Relaxed crystal structures

Al6ON3 (P3m1), relaxed in r2SCAN:
{"group": "P3m1", "cell": {"a": 3.03, "c": 16.054}, "sites": [["Al", "1a", 0, 0, 0], ["Al", "1a", 0, 0, 0.2339], ["Al", "1a", 0, 0, 0.5511], ["Al", "1b", "1/3", "2/3", 0.393], ["Al", "1b", "1/3", "2/3", 0.7114], ["Al", "1c", "2/3", "1/3", 0.861], ["O", "1c", "2/3", "1/3", 0.2068], ["N", "1a", 0, 0, 0.3496], ["N", "1a", 0, 0, 0.6664], ["N", "1b", "1/3", "2/3", 0.5083]]}

Al6ON3 (P3m1), relaxed in r2SCAN:
{"group": "P3m1", "cell": {"a": 3.043, "c": 29.506}, "sites": [["N", "1a", 0, 0, 0], ["Al", "1b", "1/3", "2/3", 0.0199], ["N", "1b", "1/3", "2/3", 0.0847], ["Al", "1a", 0, 0, 0.1049], ["N", "1a", 0, 0, 0.1698], ["Al", "1b", "1/3", "2/3", 0.19], ["N", "1b", "1/3", "2/3", 0.2548], ["Al", "1a", 0, 0, 0.275], ["N", "1a", 0, 0, 0.3398], ["Al", "1b", "1/3", "2/3", 0.36], ["N", "1b", "1/3", "2/3", 0.4248], ["Al", "1a", 0, 0, 0.4447], ["O", "1a", 0, 0, 0.506], ["Al", "1b", "1/3", "2/3", 0.5413], ["O", "1c", "2/3", "1/3", 0.5688], ["Al", "1c", "2/3", "1/3", 0.6387], ["Al", "1a", 0, 0, 0.7139], ["Al", "1b", "1/3", "2/3", 0.7875], ["Al", "1c", "2/3", "1/3", 0.8612], ["Al", "1a", 0, 0, 0.9344]]}

Al6ON3 (P3m1), relaxed in r2SCAN:
{"group": "P3m1", "cell": {"a": 3.031, "c": 16.517}, "sites": [["Al", "1a", 0, 0, 0], ["N", "1a", 0, 0, 0.1129], ["Al", "1b", "1/3", "2/3", 0.1542], ["N", "1b", "1/3", "2/3", 0.266], ["Al", "1a", 0, 0, 0.3094], ["Al", "1a", 0, 0, 0.4726], ["N", "1b", "1/3", "2/3", 0.5198], ["Al", "1b", "1/3", "2/3", 0.6293], ["O", "1c", "2/3", "1/3", 0.6629], ["Al", "1c", "2/3", "1/3", 0.8712]]}

Al6ON3 (P3m1), relaxed in r2SCAN:
{"group": "P3m1", "cell": {"a": 3.061, "c": 116.038}, "sites": [["N", "1a", 0, 0, 0], ["Al", "1b", "1/3", "2/3", 0.005], ["N", "1b", "1/3", "2/3", 0.0215], ["Al", "1a", 0, 0, 0.0266], ["N", "1a", 0, 0, 0.0431], ["Al", "1b", "1/3", "2/3", 0.0482], ["N", "1b", "1/3", "2/3", 0.0646], ["Al", "1a", 0, 0, 0.0698], ["N", "1a", 0, 0, 0.0862], ["Al", "1b", "1/3", "2/3", 0.0913], ["N", "1b", "1/3", "2/3", 0.1078], ["Al", "1a", 0, 0, 0.1129], ["N", "1a", 0, 0, 0.1293], ["Al", "1b", "1/3", "2/3", 0.1344], ["O", "1b", "1/3", "2/3", 0.1499], ["Al", "1a", 0, 0, 0.159], ["O", "1c", "2/3", "1/3", 0.1659], ["O", "1a", 0, 0, 0.1822], ["Al", "1c", "2/3", "1/3", 0.1841], ["N", "1c", "2/3", "1/3", 0.2006], ["Al", "1a", 0, 0, 0.2058], ["N", "1a", 0, 0, 0.2222], ["Al", "1c", "2/3", "1/3", 0.2274], ["N", "1c", "2/3", "1/3", 0.2438], ["Al", "1a", 0, 0, 0.249], ["N", "1a", 0, 0, 0.2654], ["Al", "1c", "2/3", "1/3", 0.2705], ["N", "1c", "2/3", "1/3", 0.287], ["Al", "1a", 0, 0, 0.2921], ["N", "1a", 0, 0, 0.3085], ["Al", "1c", "2/3", "1/3", 0.3137], ["N", "1c", "2/3", "1/3", 0.3301], ["Al", "1a", 0, 0, 0.3352], ["N", "1a", 0, 0, 0.3517], ["Al", "1c", "2/3", "1/3", 0.3568], ["N", "1c", "2/3", "1/3", 0.3732], ["Al", "1a", 0, 0, 0.3783], ["O", "1a", 0, 0, 0.3938], ["Al", "1c", "2/3", "1/3", 0.4029], ["O", "1b", "1/3", "2/3", 0.4098], ["O", "1c", "2/3", "1/3", 0.4261], ["Al", "1b", "1/3", "2/3", 0.428], ["N", "1b", "1/3", "2/3", 0.4445], ["Al", "1c", "2/3", "1/3", 0.4497], ["N", "1c", "2/3", "1/3", 0.4661], ["Al", "1b", "1/3", "2/3", 0.4713], ["N", "1b", "1/3", "2/3", 0.4877], ["Al", "1c", "2/3", "1/3", 0.4928], ["N", "1c", "2/3", "1/3", 0.5093], ["Al", "1b", "1/3", "2/3", 0.5144], ["N", "1b", "1/3", "2/3", 0.5308], ["Al", "1c", "2/3", "1/3", 0.536], ["N", "1c", "2/3", "1/3", 0.5524], ["Al", "1b", "1/3", "2/3", 0.5575], ["N", "1b", "1/3", "2/3", 0.574], ["Al", "1c", "2/3", "1/3", 0.5791], ["N", "1c", "2/3", "1/3", 0.5956], ["Al", "1b", "1/3", "2/3", 0.6006], ["O", "1b", "1/3", "2/3", 0.6161], ["Al", "1c", "2/3", "1/3", 0.6252], ["O", "1a", 0, 0, 0.632], ["Al", "1a", 0, 0, 0.6498], ["Al", "1b", "1/3", "2/3", 0.6685], ["Al", "1c", "2/3", "1/3", 0.687], ["Al", "1a", 0, 0, 0.7055], ["Al", "1b", "1/3", "2/3", 0.7239], ["Al", "1c", "2/3", "1/3", 0.7424], ["Al", "1a", 0, 0, 0.761], ["Al", "1b", "1/3", "2/3", 0.7796], ["Al", "1c", "2/3", "1/3", 0.7982], ["Al", "1a", 0, 0, 0.8168], ["Al", "1b", "1/3", "2/3", 0.8353], ["Al", "1c", "2/3", "1/3", 0.8539], ["Al", "1a", 0, 0, 0.8725], ["Al", "1b", "1/3", "2/3", 0.891], ["Al", "1c", "2/3", "1/3", 0.9095], ["Al", "1a", 0, 0, 0.928], ["Al", "1b", "1/3", "2/3", 0.9466], ["Al", "1c", "2/3", "1/3", 0.9652], ["Al", "1a", 0, 0, 0.9834]]}

Al6ON3 (P1), relaxed in r2SCAN:
{"group": "P1", "cell": {"a": 5.471, "b": 5.2, "c": 5.109, "alpha": 90.01, "beta": 90.59, "gamma": 122.49}, "sites": [["Al", "1a", 0.345, 0, 0.02], ["Al", "1a", -0.0231, 0.3017, 0.0841], ["Al", "1a", 0.698, 0.707, 0.0867], ["Al", "1a", 0.6208, 0.0063, 0.5129], ["Al", "1a", -0.0151, 0.6852, 0.5885], ["Al", "1a", 0.3027, 0.3127, 0.5778], ["N", "1a", 0.0031, 0.359, 0.4562], ["N", "1a", 0.6445, 0.652, 0.4557], ["N", "1a", -0.028, 0.6325, 0.9546], ["O", "1a", 0.3436, 0.385, 0.9507]]}

Al6ON3 (C2/m), relaxed in r2SCAN:
{"group": "C2/m", "cell": {"a": 62.658, "b": 3.057, "c": 4.991, "beta": 94.1}, "sites": [["Al", "4i", 0.0149, 0, 0.1969], ["Al", "4i", 0.0727, 0, 0.7468], ["Al", "4i", 0.1005, 0, 0.2709], ["Al", "4i", 0.1591, 0, 1.0038], ["Al", "4i", 0.1969, 0, 0.7272], ["Al", "4i", 0.2321, 0, 0.4081], ["Al", "4i", 0.2678, 0, 0.0929], ["Al", "4i", 0.3028, 0, 0.7753], ["Al", "4i", 0.3403, 0, 0.4889], ["Al", "4i", 0.3833, 0, 0.2163], ["Al", "4i", 0.4423, 0, 0.767], ["Al", "4i", 0.4708, 0, 0.293], ["O", "4i", 0.1493, 0, 0.3384], ["O", "4i", 0.3897, 0, 0.5802], ["N", "4i", 0.0151, 0, 0.8132], ["N", "4i", 0.072, 0, 0.3654], ["N", "4i", 0.1019, 0, 0.8974], ["N", "4i", 0.3542, 0, 0.1632], ["N", "4i", 0.4419, 0, 0.1469], ["N", "4i", 0.4709, 0, 0.6711]]}
